Relaxed surfaces of Li3Ti8N12 (Cmmm)

Miller indices refer to the conventional cell with roughly a = 6.0 Å, b = 8.2 Å, c = 9.1 Å. A slab's termination, or an adsorbate's site, needn't be the most stable one. Unless it was free, the lattice is the bulk crystal's, which may come from another functional.

A (010) slab (9 Li, 36 N and 24 Ti atoms), relaxed in r2SCAN with the first 23 atoms held:
69
Lattice="5.9612 0 0 0 9.1083 0 0 0 24.9777" pbc="T T F"
N 2.981 0 11.445
N 0 0 11.526
Ti 1.49 1.456 11.486
Ti 4.471 1.456 11.486
N 0 2.855 11.479
N 2.981 2.855 11.492
Li 1.49 4.554 11.486
Li 4.471 4.554 11.486
N 0 6.254 11.479
N 2.981 6.254 11.492
Ti 1.49 7.652 11.486
Ti 4.471 7.652 11.486
Li 0 0 13.533
N 1.471 1.731 13.533
N 4.49 1.731 13.533
Ti 0 3.08 13.533
Ti 2.981 3.054 13.533
N 1.492 4.554 13.533
N 4.47 4.554 13.533
Ti 0 6.028 13.533
Ti 2.981 6.054 13.533
N 1.471 7.377 13.533
N 4.49 7.377 13.533
N 0 0 7.257
Li 1.485 4.554 7.283
Li 4.476 4.554 7.283
N 2.981 0 7.37
N 0 2.79 7.428
N 2.981 2.782 7.41
N 0 6.318 7.428
N 2.981 6.327 7.41
Ti 1.477 1.472 7.537
Ti 4.485 1.472 7.537
Ti 1.477 7.637 7.537
Ti 4.485 7.637 7.537
Li 2.981 0 9.442
N 1.508 1.698 9.429
N 4.454 1.698 9.429
Ti 0 3.084 9.413
Ti 2.981 3.1 9.396
N 1.488 4.554 9.41
N 4.473 4.554 9.41
Ti 0 6.024 9.413
Ti 2.981 6.008 9.396
N 1.508 7.41 9.429
N 4.454 7.41 9.429
N 0 0 15.559
Ti 1.493 1.441 15.621
Ti 4.469 1.441 15.621
N 0 2.892 15.603
N 2.981 2.893 15.584
Li 1.488 4.554 15.56
Li 4.473 4.554 15.56
N 0 6.216 15.603
N 2.981 6.216 15.584
Ti 1.493 7.667 15.621
Ti 4.469 7.667 15.621
N 2.981 0 15.676
Ti 0 3.058 17.504
Ti 2.981 3.085 17.498
Ti 2.981 6.023 17.498
Ti 0 6.051 17.504
N 1.512 1.816 17.592
N 4.449 1.816 17.592
N 1.512 7.292 17.592
N 4.449 7.292 17.592
N 1.489 4.554 17.683
N 4.472 4.554 17.683
Li 2.981 0 17.81

A (203) slab (15 Li, 60 N and 40 Ti atoms), relaxed in r2SCAN with the first 46 atoms held:
115
Lattice="8.1895 0 0 4.0947 12.7639 0 0 0 25.3431" pbc="T T F"
N 2.054 4.125 11.612
N 6.135 4.125 11.612
N 4.095 10.471 11.604
N 8.189 10.498 11.576
N 2.088 0 11.739
Li 4.095 0 11.739
N 6.101 0 11.739
Ti 2.047 2.083 11.696
Ti 6.142 2.083 11.696
Li 2.047 6.382 11.739
N 4.095 6.381 11.74
Li 6.142 6.382 11.739
N 8.189 6.383 11.738
Ti 4.095 8.478 11.708
Ti 8.189 8.496 11.727
Ti 4.095 4.268 11.752
Ti 8.189 4.286 11.77
Ti 6.142 10.681 11.783
Ti 10.237 10.681 11.783
N 4.095 2.266 11.902
N 8.189 2.293 11.875
N 6.149 8.639 11.866
N 10.23 8.639 11.866
N 2.041 2.037 13.739
N 6.149 2.037 13.739
N 4.095 8.41 13.703
N 8.189 8.383 13.731
Ti 8.189 6.39 13.835
Ti 6.142 12.759 13.823
Ti 10.237 12.759 13.823
Ti 4.095 2.198 13.897
Ti 8.189 2.18 13.879
Li 2.047 4.294 13.866
N 4.095 4.295 13.865
Li 6.142 4.294 13.866
N 8.189 4.293 13.867
Ti 4.095 6.408 13.854
Ti 6.142 8.593 13.91
Ti 10.237 8.593 13.91
Li 4.095 10.676 13.866
N 6.101 10.676 13.866
N 10.278 10.676 13.866
N 4.095 0.205 14.002
N 8.189 0.178 14.029
N 6.135 6.551 13.993
N 10.244 6.551 13.993
N 8.19 1.854 7.263
N 6.137 8.309 7.317
N 2.162 0.16 7.386
N 6.008 0.185 7.395
N 4.046 10.517 7.45
N 2.183 4.063 7.509
N 6.043 4.13 7.512
Ti 2.015 5.938 7.513
Ti 6.196 6.126 7.514
N 3.986 6.502 7.476
N 8.26 6.542 7.476
N 8.247 10.489 7.473
Li 6.122 10.58 7.451
Ti 8.193 12.38 7.518
Ti 4.1 12.55 7.47
Ti 1.77 2.124 7.648
Ti 6.42 2.17 7.644
Li 4.117 4.362 7.612
Ti 4.316 8.515 7.626
Ti 7.953 8.502 7.637
Li 10.257 10.731 7.553
N 4.092 12.595 9.32
N 2.038 6.213 9.4
N 6.151 6.229 9.398
N 8.188 12.564 9.397
N 4.106 8.489 9.526
N 8.175 8.491 9.542
N 1.957 2.093 9.568
N 6.234 2.108 9.558
Ti 2.064 4.099 9.639
Ti 6.123 4.146 9.602
Ti 4.069 6.345 9.646
Ti 4.088 10.593 9.635
Ti 6.116 0.009 9.716
N 4.097 4.4 9.733
Ti 8.208 6.3 9.651
Li 6.139 8.503 9.745
Ti 8.194 10.539 9.657
N 6.137 10.738 9.709
N 10.243 10.73 9.713
Ti 6.165 12.751 9.72
Li 8.187 2.078 9.818
N 8.198 4.37 9.767
Li 10.237 8.54 9.803
Ti 8.176 0.182 15.923
Ti 4.102 0.293 15.902
Li 6.162 2.053 15.919
N 4.104 2.171 15.936
N 8.179 2.231 15.922
Ti 3.916 4.287 15.943
Ti 8.339 4.252 15.882
N 4.112 6.264 15.903
N 8.158 6.321 15.91
Ti 10.261 6.609 15.913
Ti 6.115 6.726 15.929
Li 8.203 8.43 15.863
N 6.203 8.57 15.905
N 10.178 8.586 15.894
Ti 10.407 10.61 15.864
Ti 5.904 10.651 15.891
N 6.189 12.66 15.934
N 10.208 12.709 15.929
Li 2.03 2.18 15.986
N 2.042 4.447 16.157
N 4.081 10.91 16.169
N 6.362 4.336 16.632
N 8.504 10.7 16.785
N 5.466 4.233 17.427
N 7.523 10.529 17.41

A (021) slab (9 Li, 36 N and 24 Ti atoms), relaxed in r2SCAN with the first 26 atoms held:
69
Lattice="5.9612 0 0 -2.9806 9.9864 0 0 0 25.9041" pbc="T T F"
Li 1.49 3.314 11.085
Li 4.471 3.314 11.085
Li 2.981 8.307 11.085
N 0 4.867 11.775
N 2.981 4.861 11.788
N -1.51 9.886 11.794
N 1.51 9.886 11.794
Ti 0 1.13 12.348
Ti 2.981 1.107 12.337
Ti -1.49 6.14 12.355
Ti 1.49 6.14 12.355
N 2.981 7.485 12.915
N 1.492 2.475 12.952
N 4.47 2.475 12.952
N 0 7.451 12.989
Ti -1.49 8.796 13.549
Ti 1.49 8.796 13.549
Ti 0 3.819 13.556
Ti 2.981 3.843 13.567
N 0 0.082 14.129
N 2.981 0.088 14.116
N -1.471 5.05 14.11
N 1.471 5.05 14.11
Li 1.49 1.635 14.819
Li 4.471 1.635 14.819
Li 0 6.628 14.819
Li 2.981 0.518 7.373
N 1.521 1.655 8.115
N 4.44 1.655 8.115
N 0 6.661 8.174
N 2.981 6.693 8.16
Ti 0 2.715 8.722
Ti 2.981 2.77 8.773
Ti -1.481 7.715 8.773
Ti 1.481 7.715 8.773
N 0 9.266 9.053
N 1.489 4.164 9.211
N 4.472 4.164 9.211
N 2.981 9.19 9.254
Ti 0 5.476 9.728
Ti 2.981 5.48 9.715
Ti 1.492 0.458 9.752
Ti 4.47 0.458 9.752
N 0 1.815 10.391
N 2.981 1.814 10.423
N -1.51 6.754 10.4
N 1.51 6.754 10.4
N 0 3.124 15.503
N 2.981 3.137 15.505
N -1.472 8.178 15.503
N 1.472 8.178 15.503
Ti 0 9.492 16.123
Ti 2.981 9.48 16.1
Ti 1.502 4.484 16.172
Ti 4.459 4.484 16.172
N 0 5.784 16.659
N 2.981 5.759 16.717
N 1.488 0.72 16.798
N 4.473 0.72 16.798
Ti -1.503 7.188 17.097
Ti 1.503 7.188 17.097
Ti 0 2.268 17.172
Ti 2.981 2.267 17.183
N 1.492 3.306 17.763
N 4.469 3.306 17.763
N 0 8.303 17.824
N 2.981 8.308 17.814
Li -1.491 9.438 18.434
Li 1.491 9.438 18.434

A (010) slab (18 Li, 72 N and 48 Ti atoms), relaxed in r2SCAN:
138
Lattice="5.9612 0 0 0 18.2165 0 0 0 26.9842" pbc="T T F"
Li 2.981 0.475 7.12
N 1.522 1.813 7.323
N 4.439 1.813 7.323
N 1.49 4.549 7.287
N 4.471 4.549 7.287
N 1.49 7.264 7.354
N 4.471 7.264 7.354
Ti 0 3.045 7.46
Ti 2.981 3.114 7.479
Ti 0 6.018 7.461
Ti 2.981 6.031 7.452
N 2.981 18.187 9.154
Ti 1.49 1.361 9.311
Ti 4.472 1.361 9.311
N 0 2.869 9.336
Ti 1.503 7.744 9.268
Ti 4.459 7.744 9.268
N 2.981 9.122 9.294
Li 1.493 13.646 9.345
Li 4.468 13.646 9.345
N 2.981 2.885 9.367
Li 1.487 4.558 9.392
Li 4.474 4.558 9.392
N 0 6.205 9.354
N 2.981 6.223 9.358
N 0 9.116 9.378
N 0 15.405 9.444
N 0 18.201 9.378
N 0 11.905 9.469
N 2.981 11.911 9.483
N 2.981 15.392 9.47
Ti 1.501 10.633 9.595
Ti 4.46 10.633 9.595
Ti 1.493 16.656 9.591
Ti 4.469 16.656 9.591
Li 0 0.039 11.432
N 1.471 1.705 11.391
N 4.491 1.705 11.391
Ti 2.981 3.04 11.396
Ti 0 3.07 11.407
N 1.489 4.547 11.411
N 4.472 4.547 11.411
Ti 0 6.039 11.379
Ti 2.981 6.073 11.387
N 1.472 7.388 11.413
N 4.489 7.388 11.413
Li 0 9.041 11.429
N 1.475 10.814 11.481
N 4.486 10.814 11.481
Ti 0 12.205 11.474
Ti 2.981 12.19 11.491
N 1.491 13.656 11.484
N 4.47 13.656 11.484
Ti 0 15.102 11.489
Ti 2.981 15.121 11.491
N 1.473 16.497 11.467
N 4.488 16.497 11.467
Ti 1.495 1.443 13.428
Ti 4.466 1.443 13.428
N 0 2.841 13.449
N 2.981 2.837 13.44
Li 1.495 4.554 13.436
Li 4.466 4.554 13.436
Ti 1.491 7.647 13.421
Ti 4.47 7.647 13.421
N 0 18.214 13.444
N 0 6.258 13.465
N 2.981 6.254 13.452
N 0 9.1 13.45
N 2.981 9.106 13.541
N 0 11.945 13.544
N 2.981 11.95 13.536
Li 1.486 13.662 13.548
Li 4.475 13.662 13.548
N 0 15.363 13.532
N 2.981 15.366 13.519
N 2.981 18.209 13.534
Ti 1.486 10.551 13.556
Ti 4.476 10.551 13.556
Ti 1.489 16.755 13.563
Ti 4.472 16.755 13.563
N 1.505 1.706 15.503
N 4.456 1.706 15.503
Ti 0 3.082 15.493
Ti 2.981 3.097 15.51
N 1.489 4.548 15.5
N 4.472 4.548 15.5
Ti 0 6.012 15.493
Ti 2.981 5.993 15.495
N 1.508 7.389 15.518
N 4.453 7.389 15.518
Li 2.981 9.147 15.552
N 1.51 10.813 15.593
N 4.451 10.813 15.593
Ti 0 12.148 15.589
Ti 2.981 12.179 15.577
N 1.491 13.655 15.573
N 4.47 13.655 15.573
Ti 2.981 15.147 15.605
Ti 0 15.181 15.597
N 1.509 16.496 15.572
N 4.453 16.496 15.572
Li 2.981 18.149 15.555
Ti 1.48 1.525 17.389
Ti 4.481 1.525 17.389
Ti 1.488 7.548 17.393
Ti 4.473 7.548 17.393
N 0 2.803 17.501
N 2.981 2.796 17.516
N 0 6.284 17.514
N 2.981 6.296 17.54
N 2.981 0.008 17.606
Li 1.488 4.537 17.639
Li 4.473 4.537 17.639
N 2.981 9.092 17.606
N 0 11.993 17.617
N 2.981 11.978 17.648
Li 1.494 13.666 17.593
Li 4.468 13.666 17.593
N 0 15.332 17.626
N 2.981 15.313 17.63
N 0 0.013 17.69
Ti 1.491 10.47 17.674
Ti 4.47 10.47 17.674
Ti 1.478 16.853 17.716
Ti 4.483 16.853 17.716
N 0 9.079 17.83
Ti 0 12.222 19.505
Ti 2.981 12.153 19.524
Ti 0 15.139 19.533
Ti 2.981 15.127 19.523
N 1.491 16.372 19.63
N 4.471 16.372 19.63
N 1.458 10.922 19.661
N 4.503 10.922 19.661
N 1.491 13.658 19.697
N 4.47 13.658 19.697
Li 0 9.583 19.864
